Relaxed surfaces of CuZn4ClS4 (P213)

Miller indices refer to the conventional cell with roughly a = 9.2 Å. A slab's termination, or an adsorbate's site, needn't be the most stable one. Unless it was free, the lattice is the bulk crystal's, which may come from another functional.

A (320) slab (20 Cl, 20 Cu, 80 S and 80 Zn atoms), relaxed in r2SCAN+rVV10:
200
Lattice="9.2124 0 0 0 33.2156 0 0 0 26.7644" pbc="T T F"
S 4.448 32.368 6.958
S 6.429 14.052 7.087
S 5.748 17.895 7.395
S 0.601 27.024 7.389
Cl 4.216 28.723 7.426
Zn 5.03 15.785 7.641
S 1.685 9.133 7.741
S 2.086 5.004 7.819
S 2.848 15.088 7.938
Zn 3.251 30.739 7.877
S 7.938 23.742 8.014
Zn 3.69 0.884 8.124
S 7.778 0.34 8.239
Cl 5.137 2.67 8.156
Cu 5.169 12.735 8.166
S 3.674 24.7 8.172
Cu 0.669 28.972 8.213
Zn 9.131 10.362 8.321
Cl 0.416 12.547 8.317
Zn 5.799 23.344 8.418
Zn 8.111 25.977 8.381
Zn 6.177 32.054 8.426
S 6.217 5.769 8.512
Zn 1.385 7.002 8.519
Cu 4.297 19.046 8.54
S 4.827 21.328 8.84
Zn 4.08 4.948 8.906
Zn 7.801 14.15 8.864
Zn 2.181 26.392 8.9
Zn 6.103 7.877 9.005
Zn 1.636 16.62 8.994
Cl 8.541 19.941 9.032
S 1.345 30.816 9.044
Zn 7.154 17.99 9.149
Zn 3.081 22.746 9.135
Cu 0.989 3.584 9.161
S 7.12 9.809 9.206
S 1.912 1.436 9.302
S 8.664 16.249 9.433
Zn 0.406 32.928 9.373
Zn 5.049 28.458 9.638
Zn 2.555 10.092 9.656
S 4.033 11.824 9.724
Zn 6.809 1.761 9.772
S 6.458 26.665 9.826
Zn 3.123 13.965 9.896
S 2.631 18.472 9.872
Cl 4.011 8.115 10.131
Zn 8.637 23.215 10.123
Cu 4.771 25.123 10.082
S 5.822 30.578 10.103
Zn 7.506 5.484 10.423
S 8.354 3.322 10.493
S 0.184 6.878 10.496
S 1.457 22.164 10.506
Cu 8.73 9.023 10.587
S 3.023 27.789 10.591
Zn 6.048 11.288 10.726
Zn 0.968 19.824 10.674
Cl 5 15.489 10.758
Cl 0.508 25.434 10.815
Zn 5.789 20.903 10.903
S 7.451 13.067 10.974
S 3.475 4.428 11.113
Zn 1.734 29.656 11.075
Zn 3.103 2.151 11.193
S 6.181 18.678 11.226
Cu 4.489 32.074 11.156
S 5.158 0.993 11.29
S 1.095 10.321 11.494
Cu 0.112 15.689 11.481
Zn 4.112 17.683 11.466
Zn 7.933 26.935 11.558
S 1.766 14.215 11.737
Cl 8.779 32.648 11.656
Zn 1.844 5.926 11.755
Zn 0.312 12.457 11.816
S 7.225 22.463 11.775
S 8.88 29.01 11.894
Zn 7.334 30.665 11.854
S 4.173 24.592 12.173
S 6.472 6.233 12.432
Zn 4.957 7.971 12.434
Zn 2.579 22.946 12.414
S 2.872 31.172 12.449
Zn 6.429 14.528 12.487
Cl 3.978 20.996 12.638
Zn 3.339 26.674 12.632
Zn 8.898 2.814 12.655
S 5.64 10.122 12.684
Cu 4.844 4.785 12.813
S 0.254 19.528 12.843
S 1.736 1.709 13.007
Zn 7.486 18.335 13.093
Cu 8.861 21.655 13.065
S 7.962 16.063 13.219
Zn 6.154 23.916 13.224
Cl 5.141 28.3 13.196
S 2.869 7.417 13.257
Zn 5.996 0.564 13.398
Zn 1.389 32.651 13.366
Zn 1.548 9.3 13.54
S 3.356 17.153 13.545
S 7.475 25.799 13.508
Cl 0.535 4.916 13.569
Cu 4.255 11.56 13.699
Zn 2.879 14.88 13.671
S 6.342 31.506 13.757
S 4.86 13.687 13.922
Cu 0.238 28.431 13.952
Zn 7.945 6.541 14.132
Cl 8.584 12.22 14.127
S 1.034 23.094 14.08
Zn 4.292 30.402 14.109
S 7.478 2.043 14.315
Zn 7.185 10.27 14.35
Zn 1.823 18.688 14.277
Zn 0.351 25.245 14.331
S 1.865 26.983 14.332
S 8.779 8.623 14.591
Zn 2.728 2.551 14.91
S 4.273 4.205 14.87
Zn 4.918 20.759 14.948
S 2.619 10.752 14.99
S 6.372 19.001 15.027
Zn 6.45 27.29 15.009
Cl 4.173 0.568 15.109
Zn 3.327 6.281 15.206
Zn 8.718 15.533 15.298
Cu 4.718 17.527 15.283
S 5.702 22.895 15.27
S 1.574 14.538 15.538
S 0.552 32.222 15.474
Cu 9.095 1.141 15.609
Zn 7.709 31.065 15.571
Zn 6.341 3.559 15.689
S 8.081 28.788 15.652
S 2.844 20.148 15.79
Cl 5.114 7.782 15.949
Zn 1.183 12.312 15.862
Cl 0.394 17.727 16.007
Zn 1.442 21.927 16.038
Zn 5.574 13.392 16.091
S 7.629 5.427 16.173
Cu 4.124 24.192 16.178
S 6.063 11.052 16.258
S 4.79 26.338 16.268
Zn 2.9 27.731 16.342
S 3.748 29.894 16.271
Zn 4.031 10.001 16.641
Cl 8.617 25.101 16.633
S 1.215 2.638 16.662
Cu 0.165 8.092 16.682
S 1.852 6.551 16.938
S 7.237 14.744 16.893
Zn 7.729 19.251 16.869
S 8.639 21.391 17.04
Zn 2.203 31.454 16.993
Zn 0.443 4.758 17.126
Zn 7.161 23.124 17.109
S 4.058 16.966 17.332
Zn 5.012 0.288 17.392
S 6.518 31.779 17.463
Zn 7.687 10.47 17.629
Zn 2.548 15.226 17.616
S 2.513 23.406 17.559
Cu 5.595 29.632 17.603
S 5.951 2.4 17.72
Cl 3.934 13.274 17.732
Zn 6.242 16.596 17.771
Zn 1.497 25.339 17.76
Zn 6.787 6.823 17.864
S 0.22 11.887 17.924
Zn 3.195 19.066 17.9
Zn 8.686 28.268 17.859
Cu 8.903 14.17 18.224
Zn 5.991 26.214 18.245
Zn 1.571 1.162 18.338
Zn 1.193 9.871 18.347
S 1.61 27.447 18.253
Zn 3.505 7.239 18.384
Cl 5.022 20.668 18.447
Zn 4.524 22.853 18.443
S 3.172 32.876 18.526
Cu 5.275 4.243 18.551
S 8.28 8.516 18.592
Cu 0.563 20.481 18.599
Cl 0.531 30.545 18.608
Zn 8.297 32.331 18.64
S 3.332 9.474 18.75
S 7.455 18.128 18.826
Zn 7.857 2.477 18.887
S 6.692 28.212 18.946
S 6.291 24.083 19.024
Zn 0.424 17.43 19.123
Cl 8.823 4.493 19.339
S 5.207 6.191 19.375
S 1.142 15.32 19.369
S 1.823 19.164 19.677
S 9.054 0.847 19.807

A (100) slab (8 Cl, 8 Cu, 32 S and 32 Zn atoms), relaxed in r2SCAN+rVV10:
80
Lattice="9.2124 0 0 0 9.2124 0 0 0 33.6392" pbc="T T F"
Cl 8.819 5.05 7.077
S 5.913 2.611 7.798
Cu 4.218 3.862 8.041
Zn 0.826 6.283 8.474
Zn 7.138 4.357 8.669
S 2.708 5.074 8.938
S 6.211 6.416 9.085
S 0.327 8.241 9.344
Zn 5.229 1.651 9.686
Zn 1.662 3.3 9.897
S 8.678 3.444 10.284
Zn 4.381 6.008 10.301
Zn 7.572 7.625 10.446
S 3.003 1.591 10.525
Zn 1.868 8.727 10.916
S 6.456 0.379 11.133
Cl 5.152 4.063 11.701
Zn 7.945 1.928 11.855
Cu 0.227 4.793 11.903
S 3.448 7.368 11.87
S 8.089 6.499 12.496
Cu 4.829 8.983 12.513
Zn 3.378 2.612 12.631
Cl 0.575 0.556 12.748
S 1.879 4.219 13.301
Zn 6.595 5.046 13.461
Zn 2.997 6.205 13.826
S 7.574 2.969 13.895
S 4.257 1.157 14.147
Zn 8.819 7.923 14.115
Zn 0.436 3.335 14.864
S 4.993 5.747 14.931
Zn 6.265 1.618 15.223
S 1.663 7.537 15.16
Zn 2.666 0.383 15.57
S 7.37 8.832 15.661
Cl 8.697 5.148 16.276
S 1.158 1.872 16.445
Zn 5.881 7.273 16.403
Cu 4.381 4.371 16.573
Cu 8.988 0.235 17.066
S 5.764 2.735 17.194
Zn 1.275 6.546 17.236
Cl 4.091 8.67 17.363
S 2.764 4.987 17.979
Zn 7.272 4.223 18.07
Zn 1.659 2.989 18.417
S 6.269 6.282 18.48
S 0.387 8.071 18.708
Zn 5.042 1.272 18.775
S 8.864 3.45 19.493
Zn 4.213 5.896 19.524
S 2.968 1.637 19.745
Zn 7.604 7.613 19.813
Zn 1.989 8.773 20.178
S 6.485 0.387 20.338
Cl 5.181 4.051 20.891
Zn 7.984 1.994 21.008
Cu 0.223 4.835 21.126
S 3.483 7.319 21.143
Cu 4.834 9.025 21.736
Zn 3.339 2.679 21.784
S 8.054 6.451 21.769
Cl 0.546 0.543 21.939
S 1.85 4.227 22.506
Zn 6.474 5.091 22.723
S 7.609 3.015 23.114
Zn 2.966 6.194 23.193
Zn 8.987 7.81 23.338
S 4.072 1.162 23.355
Zn 6.269 1.306 23.742
Zn 0.623 2.955 23.953
S 4.933 5.578 24.296
S 1.605 7.402 24.555
S 7.314 8.745 24.701
Zn 2.532 0.249 24.97
Zn 5.433 7.535 25.165
Cu 8.824 0.744 25.598
S 1.307 1.995 25.842
Cl 4.212 8.769 26.562

A (210) slab (12 Cl, 12 Cu, 48 S and 48 Zn atoms), relaxed in r2SCAN+rVV10:
120
Lattice="9.2124 0 0 0 20.5995 0 0 0 27.9413" pbc="T T F"
Cl 5.159 14.518 7.305
S 6.551 5.48 7.462
S 6.396 17.827 7.751
Zn 5.053 7.095 8.169
S 5.778 9.216 8.219
Cu 5.386 3.903 8.275
S 2.888 6.316 8.409
Zn 4.775 16.512 8.422
Zn 6.328 19.856 8.583
S 7.359 1.151 8.749
Zn 6.359 13.82 9.144
Zn 7.618 5.575 9.404
Cu 4.37 10.293 9.499
S 8.23 14.897 9.52
S 0.393 18.509 9.479
Zn 1.719 7.752 9.632
Zn 7.774 17.185 9.564
Cl 3.987 19.882 9.585
S 4.195 2.987 9.792
Cu 8.858 20.54 9.846
Zn 7.206 9.188 9.959
S 3.238 16.064 9.974
S 8.739 7.444 10.104
Cl 8.606 11.109 10.067
S 4.925 12.418 10.15
Zn 2.946 1.226 10.275
Zn 3.277 5.05 10.262
Zn 6.33 2.145 10.503
Zn 3.289 13.901 10.59
S 2.688 9.498 10.711
Zn 1.755 17.653 10.983
S 7.595 3.993 11.116
Cl 5.127 6.438 11.235
S 0.998 1.113 11.321
Zn 8.74 14.253 11.614
S 6.416 17.58 11.607
Zn 1.067 10.801 11.688
Cu 4.671 16.144 11.717
S 1.583 13.11 11.819
Zn 4.991 19.345 11.891
Zn 0.426 3.247 11.952
Cu 0.223 6.551 12.023
S 1.853 5.03 12.06
S 6.268 9.553 12.118
Zn 5.919 11.811 12.143
Zn 4.191 8.567 12.197
S 5.705 0.867 12.367
Cl 0.495 16.277 12.654
S 2.897 18.716 12.688
Zn 6.549 5.193 12.842
S 7.321 13.27 13.161
Zn 1.504 20.474 13.259
Zn 7.831 17.689 13.393
Cu 4.337 2.13 13.601
S 8.039 6.674 13.768
S 0.342 10.21 13.805
Cl 4.042 11.665 13.795
Zn 2.586 13.659 13.845
S 4.135 15.348 13.75
Zn 7.6 8.954 13.894
Zn 2.993 5.466 14.047
Zn 7.192 0.761 14.096
Cl 8.648 2.755 14.146
S 4.948 4.21 14.136
S 3.433 7.746 14.174
S 8.741 19.671 14.191
Cu 8.943 12.29 14.34
Zn 3.225 17.33 14.548
Zn 6.11 14.545 14.683
S 2.714 1.149 14.78
Zn 1.942 9.227 15.099
S 7.503 16.303 15.253
Cl 5.101 18.742 15.288
S 1.099 13.553 15.575
Zn 8.797 5.853 15.744
Zn 1.313 2.609 15.798
S 1.662 4.866 15.823
Cu 4.829 7.869 15.918
S 6.459 9.389 15.881
Zn 5.032 11.172 15.989
S 6.189 1.31 16.122
Zn 0.385 15.674 16.05
Cu 0.064 18.875 16.224
Zn 4.134 0.167 16.327
Zn 5.674 3.619 16.254
S 1.81 17.439 16.334
S 5.604 13.307 16.62
Cl 0.521 7.982 16.707
S 2.989 10.426 16.825
Zn 6.361 17.366 16.958
S 7.294 4.922 17.23
Zn 7.895 0.518 17.352
Zn 1.723 12.275 17.438
Zn 7.883 9.37 17.68
Zn 7.552 13.194 17.666
S 0.319 2.002 17.791
S 4.133 6.976 17.838
Cl 4 3.311 17.875
Zn 2.6 5.232 17.982
S 7.844 18.955 17.967
S 8.801 11.432 18.149
Cu 4.252 14.479 18.096
Zn 6.325 6.668 18.31
Cu 8.976 4.126 18.442
Cl 8.594 15.137 18.356
Zn 3.168 17.834 18.377
S 3.623 20.122 18.422
Zn 3.011 8.845 18.537
S 4.999 16.51 18.462
Zn 1.753 0.6 18.798
S 2.753 13.269 19.193
Zn 1.722 15.163 19.359
S 7.495 8.104 19.533
Zn 0.169 18.507 19.519
S 1.172 5.204 19.722
Cu 0.78 10.517 19.666
Zn 0.446 7.325 19.773
S 1.79 17.192 20.191
S 1.945 8.94 20.479
Cl 0.552 20.501 20.636

A (110) slab (8 Cl, 8 Cu, 32 S and 32 Zn atoms), relaxed in r2SCAN+rVV10:
80
Lattice="9.2124 0 0 0 13.0282 0 0 0 27.2341" pbc="T T F"
S 7.411 3.935 7.401
S 4.297 6.047 7.478
S 6.305 0.004 7.645
Zn 6.173 2.212 7.785
Cl 5.045 9.812 7.94
Zn 3.681 7.997 8.261
Zn 6.373 5.579 8.569
S 7.626 7.492 8.559
Cl 3.95 2.579 8.728
Cu 8.95 3.118 8.755
Zn 3.04 4.793 8.778
Zn 4.699 12.095 8.789
S 0.466 1.055 8.996
S 1.869 8.555 9.428
Zn 7.697 0.161 9.54
Cu 0.371 10.067 9.509
Zn 0.249 6.878 9.705
S 1.05 4.738 9.757
Zn 6.637 9.009 9.886
S 7.844 10.94 10.371
S 3.285 11.962 10.454
Zn 1.789 0.762 10.739
S 5.709 4.943 10.817
Zn 4.953 2.807 11.068
Zn 2.966 9.759 11.135
S 6.409 1.059 11.367
S 4.971 8.638 11.444
Cu 4.319 6.496 11.594
S 2.879 2.362 12.023
Zn 1.505 4.221 11.988
Cl 8.615 7.245 12.025
Cu 4.761 12.708 11.967
Zn 7.174 5.31 12.55
Zn 8.704 10.819 12.492
Cl 0.468 0.019 12.754
S 1.557 9.796 12.948
Zn 7.848 1.648 13.031
S 2.671 5.971 13.007
S 8.752 3.76 13.12
Zn 5.826 8.681 13.582
Zn 1.22 7.604 13.652
S 4.145 12.525 14.114
Zn 3.242 1.609 14.203
S 7.277 10.315 14.227
S 6.164 6.489 14.286
Cl 5.074 3.238 14.481
Zn 4.098 5.466 14.742
Zn 2.568 10.975 14.684
S 7.485 0.895 15.211
Cl 4.009 9.04 15.209
Zn 6.111 12.064 15.246
Cu 0.155 3.577 15.267
Cu 8.925 9.789 15.64
S 0.364 7.647 15.791
S 1.802 2.198 15.867
Zn 7.572 6.527 16.099
Zn 0.347 0.45 16.166
S 1.103 11.343 16.417
Zn 6.395 2.495 16.495
S 7.892 4.323 16.78
S 3.238 5.346 16.863
Zn 2.031 7.277 17.348
Zn 4.855 9.407 17.529
S 5.656 11.548 17.477
Zn 3.091 3.096 17.694
Cu 4.977 6.218 17.725
S 6.475 7.73 17.806
S 5.072 2.202 18.238
Zn 0.093 4.19 18.445
Cu 4.344 0.139 18.479
Cl 8.556 0.678 18.507
Zn 7.646 11.492 18.456
S 3.02 8.794 18.675
Zn 1.767 10.706 18.665
Zn 8.287 8.289 18.973
Cl 0.438 6.473 19.294
Zn 1.567 1.045 19.45
S 1.699 3.253 19.589
S 8.903 10.239 19.756
S 2.805 12.351 19.833

A (110) slab (8 Cl, 8 Cu, 32 S and 32 Zn atoms), relaxed in r2SCAN+rVV10:
80
Lattice="9.2124 0 0 0 13.0282 0 0 0 27.0779" pbc="T T F"
S 3.427 11.953 6.741
S 5.721 4.974 7.441
Zn 2.332 0.34 7.974
S 6.375 1.006 7.995
Zn 5.218 2.911 8.01
S 5.07 8.608 7.973
Zn 3.492 10.147 8.037
Cu 4.368 6.517 8.292
Cu 4.742 12.574 8.51
S 2.937 2.409 8.65
Cl 8.645 7.282 8.63
Zn 7.166 5.47 9.087
Cl 0.401 13.005 9.242
Zn 1.582 4.053 9.425
S 1.771 9.702 9.56
Zn 7.613 1.673 9.701
S 8.612 3.757 9.739
S 2.72 5.967 9.724
Zn 9.062 10.81 9.724
Zn 5.914 8.568 10.024
Zn 1.106 7.515 10.226
S 4.203 12.471 10.72
Zn 3.397 1.591 10.83
S 7.23 10.294 10.854
S 6.264 6.51 11.018
Cl 5.116 3.256 11.204
Zn 2.722 10.85 11.394
Zn 4.197 5.622 11.451
Cu 0.218 3.588 11.811
S 7.534 0.89 11.892
Zn 6.161 12.077 11.911
Cl 4.096 8.99 11.967
Cu 8.904 9.775 12.254
S 1.865 2.211 12.414
S 0.342 7.643 12.412
Zn 0.402 0.501 12.889
Zn 7.583 6.5 12.889
S 1.113 11.353 12.962
Zn 6.548 2.62 13.124
S 8.073 4.296 13.475
S 3.467 5.475 13.603
Zn 1.941 7.151 13.954
S 5.719 11.447 14.116
Zn 2.977 3.271 14.189
Zn 5.008 9.27 14.189
S 4.948 2.128 14.666
S 6.471 7.56 14.664
Cu 4.298 13.024 14.824
Cl 8.702 0.781 15.111
S 2.928 8.881 15.186
Zn 1.555 10.723 15.167
Cu 4.824 6.183 15.266
Zn 8.804 4.149 15.627
Zn 7.328 11.95 15.684
Cl 0.51 6.515 15.874
S 1.658 3.261 16.06
Zn 8.003 8.18 16.248
S 2.624 12.505 16.224
S 8.809 10.328 16.358
Zn 5.713 2.257 16.852
Zn 1.308 1.203 17.054
S 4.006 6.014 17.339
S 7.326 3.804 17.353
Zn 3.007 8.098 17.377
Zn 4.456 11.989 17.354
S 6.377 0.069 17.518
Zn 6.188 5.719 17.653
Cl 5.007 9.794 17.836
Zn 2.56 4.301 17.991
Cl 4.039 2.489 18.448
S 7.543 7.362 18.428
Cu 0.136 10.226 18.568
Cu 8.975 3.254 18.786
Zn 8.098 12.652 19.041
S 0.464 1.164 19.105
Zn 0.612 6.86 19.068
S 1.769 8.766 19.083
Zn 6.938 9.431 19.104
S 1.115 4.797 19.637
S 8.033 10.847 20.337

A (310) slab (16 Cl, 16 Cu, 64 S and 64 Zn atoms), relaxed in r2SCAN+rVV10 with the first 72 atoms held:
160
Lattice="9.2124 0 0 0 29.132 0 0 0 27.8766" pbc="T T F"
S 2.95 5.008 11.344
S 3.462 23.06 11.317
Zn 0.407 10.182 11.394
Cl 4.069 26.996 11.414
S 5.751 7.8 11.548
Zn 2.664 29.006 11.739
S 1.874 11.908 11.769
Cu 0.248 13.423 11.91
S 4.241 1.498 11.975
Zn 7.945 3.914 12.011
Cu 8.964 27.519 12.067
Zn 1.619 6.691 12.186
Zn 4.199 15.353 12.341
Zn 1.267 17.707 12.268
S 6.263 16.432 12.392
Zn 1.942 24.379 12.423
Zn 6.549 12.036 12.54
S 1.656 19.983 12.571
Zn 8.805 21.062 12.622
Zn 5.873 18.708 12.695
Zn 6.225 0.592 12.778
Cu 4.358 8.896 12.896
Zn 3.339 3.369 12.953
S 8.847 5.785 12.988
Cu 4.854 22.992 13.053
Zn 7.27 7.409 13.224
S 6.48 24.507 13.195
S 1.145 28.615 13.415
Cl 8.675 9.419 13.55
S 7.556 2.275 13.619
S 8.068 13.355 13.646
Zn 5.013 26.233 13.57
S 4.972 10.879 13.703
Zn 2.987 12.085 13.802
S 2.733 7.769 13.919
Cl 0.537 22.966 13.89
Cl 5.143 4.71 13.987
S 7.339 19.906 13.958
Zn 7.593 15.59 14.075
S 3.462 14.32 14.23
S 0.366 16.796 14.173
Zn 0.407 1.442 14.307
Cl 4.069 18.256 14.327
S 2.95 25.401 14.258
S 5.751 28.193 14.461
S 1.874 3.168 14.682
Zn 2.664 20.267 14.652
Cu 0.248 4.683 14.823
S 4.241 21.89 14.888
Zn 7.945 24.306 14.924
Cu 8.964 18.779 14.98
Zn 1.619 27.084 15.099
Zn 1.267 8.967 15.181
Zn 4.199 6.613 15.254
S 6.263 7.692 15.305
Zn 1.942 15.639 15.336
Zn 6.549 3.297 15.454
S 1.656 11.244 15.485
Zn 8.805 12.323 15.536
Zn 5.873 9.968 15.608
Zn 6.225 20.984 15.691
Cu 4.358 0.157 15.81
Zn 3.339 23.762 15.866
S 8.847 26.178 15.901
Cu 4.854 14.252 15.966
S 6.48 15.768 16.108
Zn 7.27 27.801 16.137
S 1.145 19.875 16.328
Cl 8.675 0.68 16.463
Zn 5.013 17.494 16.483
S 7.556 22.667 16.532
S 8.068 4.615 16.56
S 6.557 13.017 7.205
Cu 3.914 26.631 7.739
S 5.195 28.341 7.733
Cu 5.336 11.417 7.853
S 2.662 24.926 8.022
S 3.633 2.751 8.138
Zn 5.067 14.538 8.148
S 2.895 13.739 8.284
Cl 5.084 21.96 8.267
Zn 3.6 0.558 8.466
Cl 4.146 6.658 8.523
S 5.855 16.597 8.481
S 4.098 10.23 9.111
Zn 7.63 12.926 9.135
Zn 4.368 24.028 9.272
S 6.415 25.061 9.342
Zn 2.928 8.285 9.432
S 1.782 28.623 9.546
Zn 1.736 26.22 9.555
Zn 5.916 27.23 9.581
Zn 1.73 15.006 9.693
Zn 2.432 3.502 9.771
Zn 3.224 12.224 9.948
Cu 4.442 17.493 9.888
Zn 6.327 21.21 9.98
Cu 4.899 2.592 10.066
S 8.769 14.6 10.147
S 6.591 4.085 10.211
Zn 7.259 16.393 10.242
Zn 9.078 0.363 10.287
Zn 5.915 9.649 10.327
S 0.998 8.173 10.466
Zn 5.114 5.727 10.565
S 7.606 11.093 10.627
Cl 8.724 18.179 10.666
S 8.228 22.06 10.678
Cl 0.521 2.543 10.804
S 4.998 19.52 10.763
S 2.765 16.538 10.999
S 7.239 28.554 11.041
Cl 5.126 13.427 11.088
Zn 7.6 24.263 11.083
S 0.391 25.549 11.278
Zn 3.327 20.864 11.382
Zn 7.933 6.811 16.494
S 4.998 2.126 16.599
Zn 2.993 3.413 16.794
Cl 0.52 14.248 16.789
S 2.633 28.253 16.836
S 7.371 11.138 16.878
S 0.391 8.156 17.114
Cl 5.127 25.133 17.072
S 3.622 5.616 17.198
Cl 4.118 9.497 17.211
S 3 16.582 17.25
Zn 0.508 21.948 17.312
S 5.604 19.502 17.411
Zn 2.653 11.282 17.635
Zn 1.308 18.026 17.55
Zn 4.472 27.312 17.59
S 4.163 13.076 17.73
S 1.985 23.59 17.665
Cu 0.293 25.084 17.811
Zn 1.721 6.466 17.896
Zn 7.83 15.451 17.929
Cu 9.049 10.182 17.988
Zn 7.038 24.174 18.105
Zn 6.337 12.669 18.183
Zn 1.31 0.446 18.296
Zn 6.342 1.455 18.321
S 6.388 28.184 18.331
Zn 7.534 19.391 18.444
S 1.809 2.614 18.534
Zn 8.975 3.648 18.604
Zn 3.024 14.75 18.742
S 8.705 17.445 18.765
S 1.249 11.078 19.396
Cl 8.752 21.017 19.353
Zn 8.206 27.117 19.411
Cl 0.477 5.716 19.609
S 7.501 13.937 19.593
Zn 0.461 13.137 19.728
S 8.239 24.925 19.739
S 7.268 2.749 19.855
Cu 0.73 16.258 20.024
Cu 8.52 1.045 20.137
S 0.589 28.466 20.143
S 1.951 14.659 20.671

A (211) slab (12 Cl, 12 Cu, 48 S and 48 Zn atoms), relaxed in r2SCAN+rVV10 with the first 45 atoms held:
120
Lattice="13.0282 0 0 0 15.9563 0 0 0 25.2398" pbc="T T F"
S 7.03 0.706 10.648
Cl 0 10.327 10.592
Zn 12.42 12.726 10.617
Zn 6.514 6.254 10.831
S 5.446 4.191 10.926
Zn 0.988 0.155 10.986
Zn 8.804 11.572 11.036
Cl 10.531 15.646 11.156
Cl 3.257 0.931 11.595
S 8.705 6.024 11.574
Cu 3.257 7.549 11.595
S 3.257 10.847 11.595
Zn 3.257 13.152 11.595
S 1.066 13.929 11.626
Zn 10.857 2.088 11.67
Zn 5.429 10.012 11.708
Cu 9.421 8.121 11.797
S 10.686 12.341 12.123
Zn 1.184 3.701 12.24
S 5.391 7.768 12.191
S 0 1.703 12.419
Zn 12.551 7.407 12.498
S 7.065 11.343 12.562
Zn 7.481 0.935 12.917
Cl 12.268 5.009 13.037
Zn 4.853 3.701 13.067
S 1.674 7.768 13.145
Cu 6.514 13.44 13.07
S 9.22 2.45 13.209
Zn 10.249 14.339 13.237
Zn 8.783 4.694 13.418
S 10.839 8.61 13.443
Zn 2.073 10.012 13.419
S 4.38 13.929 13.476
Zn 11.433 10.792 13.695
Cu 0.351 13.44 13.678
S 2.742 4.191 13.825
S 8.097 14.828 13.794
Zn 3.865 0.155 13.864
S 5.599 1.703 14.003
Cl 6.514 5.009 14.353
Zn 5.906 7.407 14.378
S 0.515 11.343 14.409
Zn 0 0.935 14.592
S 11.96 14.828 14.687
S 11.17 10.124 7.204
Cl 3.911 4.929 7.317
S 2.209 11.131 7.524
Zn 13.018 11.336 7.537
S 9.54 0.185 7.675
S 7.406 3.233 7.652
Cl 9.877 6.303 7.828
Zn 7.887 5.314 7.928
Zn 2.318 0.943 8.218
S 4.334 1.576 8.18
Cu 10.025 11.833 8.3
Zn 9.298 2.3 8.383
Zn 4.313 6.832 8.381
Zn 11.483 15.36 8.37
Cu 3.226 12.698 8.541
S 11.903 13.188 8.46
S 6.532 7.038 8.552
S 0.286 0.743 8.813
Zn 7.453 8.995 9.104
Zn 11.384 9.024 9.136
Cl 5.707 10.431 9.222
S 8.281 13.004 9.24
Zn 3.88 3.595 9.336
Cu 12.997 2.883 9.356
S 2.704 7.89 9.411
Zn 2.275 10.231 9.611
Zn 8.549 15.272 9.579
S 10.852 3.314 9.7
Cu 6.818 2.781 9.768
S 4.513 13.896 9.76
Zn 1.191 6.305 9.866
Zn 4.914 0.215 9.989
S 1.676 4.122 9.991
Zn 10.396 5.521 10.096
S 9.288 9.501 10.139
S 12.131 7.07 10.187
Zn 6.374 12.774 10.491
Cl 4.064 10.284 14.824
Zn 2.115 6.16 14.914
S 7.71 8.665 14.989
Zn 7.549 10.917 15.114
S 2.202 0.773 15.277
Cu 9.795 2.733 15.295
Cl 9.849 11.56 15.339
S 9.809 5.51 15.368
Zn 9.982 7.847 15.462
Cu 3 2.877 15.63
Zn 4.472 12.86 15.592
Zn 11.989 4.596 15.747
S 4.17 6.917 15.843
S 11.867 2.306 16.128
Zn 7.71 14.456 16.15
Zn 5.987 2.026 16.394
S 6.571 12.432 16.372
S 0.531 5.971 16.481
Zn 3.147 8.785 16.505
Zn 1.863 15.038 16.743
Cu 7.377 7.649 16.839
Zn 1.08 11.55 16.807
Cl 5.778 15.69 16.788
Zn 11.479 14.14 16.916
Zn 10.014 1.076 16.997
S 8.178 2.58 16.956
Zn 8.288 4.834 17.006
Cu 12.891 8.048 17.051
S 2.801 13.077 17.059
S 4.325 3.243 17.343
Zn 5.171 5.275 17.269
Zn 11.193 10.475 17.365
S 10.706 8.38 17.508
S 9.45 14.987 17.556
S 1.486 9.464 17.667
S 12.238 12.274 17.95
Cl 0.093 15.58 18.021
S 7.006 6.13 18.288
